Relaxed point defects in TiMo2Ga2B4 (Immm)

Each is one defect in a periodic cell, named by the atoms that it adds and removes. Nearby atoms may have rearranged, and its site needn't be the most stable one. Unless it was free, the lattice is the bulk crystal's, which may come from another functional.

One Ga vacancy (B36Ga17Mo18Ti9), relaxed in r2SCAN:
80
Lattice="0 -9.3021 0 4.7756 4.6511 -9.6196 19.1022 0 -19.2393" pbc="T T T"
B 22.288 -4.651 -27.101
B 22.293 -1.555 -27.074
B 22.293 1.555 -27.074
Ga 20.694 -6.167 -23.37
Ga 20.694 -3.135 -23.37
Ga 20.694 0 -23.385
Mo 19.098 -4.651 -21.782
Mo 19.088 -1.568 -21.823
Mo 19.088 1.568 -21.823
B 17.511 -3.103 -21.004
B 17.507 0 -21.024
B 17.511 3.103 -21.004
B 17.527 -4.651 -20.094
B 17.512 -1.553 -20.129
B 17.512 1.553 -20.129
Ti 15.919 0 -19.256
Ti 19.106 0 -19.262
Ti 15.919 -6.202 -19.217
Ti 15.919 -3.1 -19.217
B 17.516 -7.752 -18.357
B 14.321 -1.55 -18.357
B 17.516 -1.55 -18.357
B 14.321 1.55 -18.357
B 14.321 -4.651 -18.333
B 17.516 -4.651 -18.333
B 14.32 -6.206 -17.454
B 14.32 -3.096 -17.454
B 14.325 0 -17.481
Mo 15.919 -7.758 -16.682
Mo 12.725 -4.651 -16.675
Mo 15.919 -4.651 -16.656
Mo 12.733 -1.537 -16.711
Mo 15.919 -1.544 -16.682
Mo 12.733 1.537 -16.711
Ga 11.143 -3.051 -15.157
Ga 14.287 0 -15.152
Ga 11.143 3.051 -15.157
Ga 14.288 -6.236 -15.094
Ga 14.288 -3.066 -15.094
Ga 12.577 -7.906 -13.814
Ga 9.709 -1.396 -13.814
Ga 12.577 -1.396 -13.814
Ga 9.709 1.396 -13.814
Ga 9.59 -4.651 -13.747
Ga 12.696 -4.651 -13.747
Mo 11.143 -6.214 -12.169
Mo 7.974 -3.083 -12.204
Mo 11.143 -3.088 -12.169
Mo 7.963 0 -12.162
Mo 7.974 3.083 -12.204
Mo 11.143 0 -12.074
B 9.555 -4.651 -11.404
B 9.55 -1.548 -11.384
B 9.55 1.548 -11.384
B 9.55 -6.204 -10.509
B 6.367 -3.102 -10.532
B 9.55 -3.098 -10.509
B 6.367 0 -10.509
B 9.535 0 -10.474
B 6.367 3.102 -10.532
Ti 7.955 -4.651 -9.642
Ti 4.779 -1.553 -9.619
Ti 7.956 -1.553 -9.619
Ti 4.779 1.553 -9.619
Ti 7.956 1.553 -9.619
B 6.367 -6.193 -8.753
B 6.367 -3.109 -8.753
B 6.367 0 -8.738
B 6.367 -7.743 -7.861
B 6.367 -1.559 -7.861
B 6.367 -4.651 -7.816
Mo 4.777 -6.188 -7.092
Mo 4.777 -3.114 -7.092
Mo 4.785 0 -7.056
Ga 3.223 -4.651 -5.533
Ga 3.222 -1.585 -5.475
Ga 3.222 1.585 -5.475
B 1.592 -6.199 -1.786
B 1.592 -3.103 -1.786
B 1.592 0 -1.809
